Relaxed structures: R-3m KHoS2(0001) on F-43m ZnSe(111)B

4 cells of KHoS2(0001) on 4 of ZnSe(111)B, with [11-20] along [10-1]; the film is strained by −0.2% and −0.2% in the plane and +0.2% along its normal. The learned potential PET-MAD placed the film on the substrate, for up to three pairs of terminations. DFT then relaxed up to 6 Å on each side of the interface, with the rest of the substrate held and the rest of the film rigid, and the same atoms of each slab alone.

The interface (12 Ho, 12 K, 24 S, 28 Se and 28 Zn atoms), relaxed in r2SCAN+rVV10:
104
Lattice="7.9828 0 0 3.9914 6.9133 0 0 0 57.6" pbc="T T F"
Zn 7.977 2.47 7.002
Zn 6.133 5.679 6.998
Zn 9.837 5.685 7.001
Se 0.002 0.001 7.113
Se 3.99 0.205 7.071
Se 2.165 3.359 7.069
Se 5.807 3.357 7.068
Zn 3.992 0.012 9.517
Zn 2.005 3.452 9.517
Zn 5.976 3.452 9.515
Zn 0.001 0.002 9.6
Se 1.999 1.155 10.38
Se 5.983 1.155 10.38
Se 3.99 4.605 10.38
Se 7.981 4.609 10.361
Zn 1.996 1.152 12.818
Zn 5.987 1.152 12.818
Zn 3.991 4.609 12.818
Zn 7.983 4.609 12.818
Se 3.991 2.304 13.633
Se 7.983 2.304 13.633
Se 5.987 5.761 13.633
Se 9.979 5.761 13.633
Zn 3.991 2.304 16.077
Zn 7.983 2.304 16.077
Zn 5.987 5.761 16.077
Zn 9.979 5.761 16.077
Se 0 0 16.892
Se 3.991 0 16.892
Se 1.996 3.457 16.892
Se 5.987 3.457 16.892
Zn 0 0 19.336
Zn 3.991 0 19.336
Zn 1.996 3.457 19.336
Zn 5.987 3.457 19.336
Se 1.996 1.152 20.151
Se 5.987 1.152 20.151
Se 3.991 4.609 20.151
Se 7.983 4.609 20.151
Zn 1.996 1.152 22.595
Zn 5.987 1.152 22.595
Zn 3.991 4.609 22.595
Zn 7.983 4.609 22.595
Se 3.997 2.306 23.421
Se 7.978 2.307 23.418
Se 5.988 5.754 23.419
Se 9.979 5.76 23.359
Zn 10.003 5.761 25.767
Zn 3.893 2.236 25.864
Zn 8.114 2.243 25.86
Zn 6.01 5.897 25.861
Se 6 3.457 26.655
Se 9.995 3.492 26.747
Se 8.036 6.893 26.748
Se 11.965 6.899 26.741
Zn 6.034 3.456 28.932
K 2.043 1.149 28.996
K 10.041 5.76 29.129
S 6.075 3.454 31.086
S 0.094 0.002 31.223
S 4.061 0.007 31.221
S 2.083 3.44 31.221
Ho 6.071 1.097 32.642
Ho 4.032 4.631 32.643
Ho 8.115 4.633 32.641
Ho 2.08 1.149 32.7
S 4.111 2.321 34.13
S 8.031 2.322 34.126
S 6.072 5.717 34.128
S 10.063 5.758 34.151
K 2.084 3.454 36.293
K 6.075 3.454 36.293
K 4.08 6.911 36.293
K 8.071 6.911 36.293
S 2.084 1.15 38.459
S 6.075 1.15 38.459
S 4.08 4.607 38.459
S 8.071 4.607 38.459
Ho 4.08 2.302 39.938
Ho 8.071 2.302 39.938
Ho 6.075 5.759 39.938
Ho 10.067 5.759 39.938
S 2.084 3.454 41.416
S 6.075 3.454 41.416
S 4.08 6.911 41.416
S 8.071 6.911 41.416
K 2.084 1.15 43.582
K 6.075 1.15 43.582
K 4.08 4.607 43.582
K 8.071 4.607 43.582
S 4.078 2.318 45.719
S 8.069 2.318 45.719
S 6.074 5.742 45.72
S 10.065 5.742 45.72
Ho 0.085 0.018 47.203
Ho 4.077 0.018 47.203
Ho 2.081 3.438 47.243
Ho 6.073 3.438 47.243
S 2.085 1.145 48.701
S 6.076 1.145 48.701
S 4.079 4.61 48.736
S 8.07 4.61 48.736
K 6.076 5.785 50.587
K 10.068 5.785 50.587

The strained slab of R-3m KHoS2(0001) alone (12 Ho, 12 K and 24 S atoms), relaxed in r2SCAN+rVV10:
48
Lattice="7.9828 0 0 3.9914 6.9133 0 0 0 34.56" pbc="T T F"
K 6.087 5.739 6.682
K 10.08 5.739 6.682
S 2.097 3.456 8.525
S 6.088 3.456 8.525
S 4.092 6.911 8.501
S 8.084 6.911 8.501
Ho 2.096 1.174 9.976
Ho 6.087 1.174 9.976
Ho 4.092 4.585 10.01
Ho 8.084 4.585 10.01
S 4.091 2.288 11.475
S 8.082 2.288 11.475
S 6.087 5.774 11.471
S 10.078 5.774 11.471
K 2.096 3.455 13.636
K 6.087 3.455 13.636
K 4.091 6.912 13.636
K 8.083 6.912 13.636
S 2.096 1.151 15.802
S 6.087 1.151 15.802
S 4.091 4.608 15.802
S 8.083 4.608 15.802
Ho 4.091 2.303 17.28
Ho 8.083 2.303 17.28
Ho 6.087 5.76 17.28
Ho 10.079 5.76 17.28
S 2.096 3.455 18.759
S 6.087 3.455 18.759
S 4.091 6.912 18.759
S 8.083 6.912 18.759
K 2.096 1.151 20.925
K 6.087 1.151 20.925
K 4.091 4.608 20.925
K 8.083 4.608 20.925
S 4.09 2.319 23.061
S 8.081 2.319 23.061
S 6.086 5.743 23.063
S 10.077 5.743 23.063
Ho 0.097 0.019 24.546
Ho 4.089 0.019 24.546
Ho 2.093 3.439 24.586
Ho 6.085 3.439 24.586
S 2.097 1.147 26.044
S 6.088 1.147 26.044
S 4.091 4.611 26.079
S 8.082 4.611 26.079
K 6.088 5.786 27.93
K 10.079 5.786 27.93

The interface (12 Ho, 12 K, 24 S, 28 Se and 28 Zn atoms), relaxed in r2SCAN+rVV10:
104
Lattice="7.9828 0 0 3.9914 6.9133 0 0 0 60.48" pbc="T T F"
Se 9.933 5.75 7.149
Zn 11.704 6.755 8.621
Zn 9.974 3.702 8.666
Zn 8.177 6.793 8.696
Se 1.98 1.144 9.221
Zn 5.991 3.458 9.575
Se 5.993 1.154 9.811
Se 3.992 4.61 9.804
Se 7.986 4.613 9.825
Zn 1.994 1.152 11.875
Zn 5.989 1.159 12.228
Zn 3.996 4.604 12.223
Zn 7.978 4.607 12.238
Se 3.991 2.304 12.952
Se 7.983 2.304 12.952
Se 5.987 5.761 12.952
Se 9.979 5.761 12.952
Zn 3.991 2.304 15.397
Zn 7.983 2.304 15.397
Zn 5.987 5.761 15.397
Zn 9.979 5.761 15.397
Se 0 0 16.211
Se 3.991 0 16.211
Se 1.996 3.457 16.211
Se 5.987 3.457 16.211
Zn 0 0 18.656
Zn 3.991 0 18.656
Zn 1.996 3.457 18.656
Zn 5.987 3.457 18.656
Se 1.996 1.152 19.47
Se 5.987 1.152 19.47
Se 3.991 4.609 19.47
Se 7.983 4.609 19.47
Zn 1.996 1.152 21.915
Zn 5.987 1.152 21.915
Zn 3.991 4.609 21.915
Zn 7.983 4.609 21.915
Se 3.991 2.304 22.729
Se 7.983 2.304 22.729
Se 5.987 5.761 22.729
Se 9.979 5.761 22.729
Zn 4.015 2.321 25.174
Zn 7.967 2.322 25.174
Zn 5.992 5.737 25.176
Zn 9.981 5.761 25.16
Se 0.014 0.01 25.981
Se 3.982 0.011 25.985
Se 1.998 3.444 26.003
Se 5.989 3.456 25.993
Zn 11.562 6.704 28.347
Zn 5.992 3.437 28.442
Zn 9.985 3.903 28.38
Zn 8.392 6.714 28.355
Se 5.994 1.196 29.433
Se 4.037 4.608 29.39
Se 7.945 4.606 29.388
K 9.986 5.745 32.025
K 5.993 5.761 32.032
S 0.006 0.006 33.958
S 3.996 0.006 33.958
S 5.99 3.477 33.975
S 9.982 3.471 33.982
Ho 2 1.182 35.407
Ho 5.991 1.184 35.4
Ho 3.994 4.601 35.439
Ho 7.986 4.601 35.439
S 3.995 2.3 36.92
S 7.983 2.301 36.92
S 5.988 5.782 36.922
S 9.98 5.785 36.918
K 3.992 0.009 39.069
K 7.984 0.009 39.069
K 5.988 3.466 39.069
K 9.979 3.466 39.069
S 1.996 1.161 41.235
S 5.988 1.161 41.235
S 3.992 4.618 41.235
S 7.984 4.618 41.235
Ho 3.992 2.313 42.714
Ho 7.984 2.313 42.714
Ho 5.988 5.77 42.714
Ho 9.979 5.77 42.714
S 3.992 0.009 44.192
S 7.984 0.009 44.192
S 5.988 3.466 44.192
S 9.979 3.466 44.192
K 1.996 1.161 46.358
K 5.988 1.161 46.358
K 3.992 4.618 46.358
K 7.984 4.618 46.358
S 3.991 2.329 48.495
S 7.982 2.329 48.495
S 5.986 5.753 48.496
S 9.978 5.753 48.496
Ho 3.989 0.03 49.979
Ho 7.981 0.03 49.979
Ho 1.994 3.449 50.019
Ho 5.985 3.449 50.019
S 1.997 1.157 51.477
S 5.989 1.157 51.477
S 3.991 4.621 51.513
S 7.983 4.621 51.513
K 5.989 5.797 53.363
K 9.98 5.797 53.363
